Relaxed point defects in GeTe2Sr4 (Pbam)

Each is one defect in a periodic cell, named by the atoms that it adds and removes. Nearby atoms may have rearranged, and its site needn't be the most stable one. Unless it was free, the lattice is the bulk crystal's, which may come from another functional.

One Te vacancy (Ge12Sr48Te23), relaxed in r2SCAN+rVV10:
83
Lattice="-8.2164 13.258 0 0 26.5159 0 16.4329 -13.258 -14.7098" pbc="T T T"
Sr 15.207 -10.491 -14.691
Ge 12.346 -6.637 -14.701
Ge 8.231 0.008 -14.706
Sr 15.18 2.756 -14.706
Sr 11.024 3.878 -14.671
Ge 12.303 6.619 -14.698
Sr 13.566 9.371 -14.708
Sr 11.083 17.135 -14.706
Te 11.756 -2.44 -12.258
Sr 10.078 0.546 -12.258
Te 12.881 2.422 -12.258
Sr 6.001 6.021 -12.258
Sr 10.476 7.249 -12.258
Te 7.642 9.079 -12.258
Te 11.756 10.853 -12.258
Sr 6.398 12.64 -12.258
Sr 10.048 13.875 -12.258
Te 12.926 15.681 -12.258
Te 8.793 17.478 -12.258
Sr 5.928 19.275 -12.258
Sr 10.519 20.494 -12.258
Te 7.644 22.293 -12.258
Sr 6.398 25.912 -12.258
Sr 9.463 -2.759 -9.8
Ge 8.231 0.008 -9.81
Sr 6.99 2.766 -9.825
Ge 4.13 6.621 -9.816
Sr 5.363 9.377 -9.8
Sr 9.47 10.515 -9.801
Ge 8.219 13.265 -9.808
Sr 6.964 16.014 -9.81
Sr 2.807 17.136 -9.846
Ge 4.086 19.877 -9.819
Sr 5.35 22.629 -9.808
Sr 2.867 30.393 -9.81
Te 7.642 -4.228 -7.36
Sr 6.392 -0.602 -7.36
Te 4.693 2.413 -7.364
Sr 5.946 6.015 -7.356
Sr 2.29 7.233 -7.363
Te 7.647 9.041 -7.352
Te 3.536 10.847 -7.356
Sr 6.388 12.656 -7.357
Te 4.674 15.685 -7.371
Sr 5.923 19.264 -7.361
Sr 2.271 20.483 -7.353
Te 3.54 24.107 -7.355
Sr 1.828 27.129 -7.354
Te 0.575 30.734 -7.361
Sr 1.829 13.874 -7.348
Te 0.577 17.461 -7.34
Sr 5.36 -3.878 -4.906
Sr 2.865 3.875 -4.911
Ge 4.11 6.628 -4.904
Sr 5.36 9.38 -4.901
Sr 1.251 10.503 -4.905
Ge -0.002 13.254 -4.903
Sr -1.251 16.007 -4.896
Sr 2.865 17.133 -4.895
Ge 4.11 19.886 -4.902
Sr 1.251 23.761 -4.901
Ge -0.002 26.512 -4.904
Sr -1.251 29.265 -4.911
Sr 1.829 0.616 -2.458
Te 0.577 4.203 -2.467
Sr -2.27 6.015 -2.45
Sr 2.271 7.225 -2.454
Te -0.57 9.041 -2.454
Te -4.681 10.847 -2.45
Sr 1.828 13.871 -2.452
Te -4.677 24.107 -2.452
Sr -1.829 12.656 -2.449
Te -3.543 15.685 -2.436
Te 0.575 17.476 -2.446
Sr -2.294 19.264 -2.446
Sr 2.29 20.491 -2.443
Te -0.575 22.288 -2.446
Sr -1.824 25.914 -2.447
Te -3.523 28.929 -2.442
Sr -2.853 9.377 -0.007
Sr -6.963 23.773 -0.005
Ge -8.214 26.523 0.001
Sr -6.97 37.015 -0.006
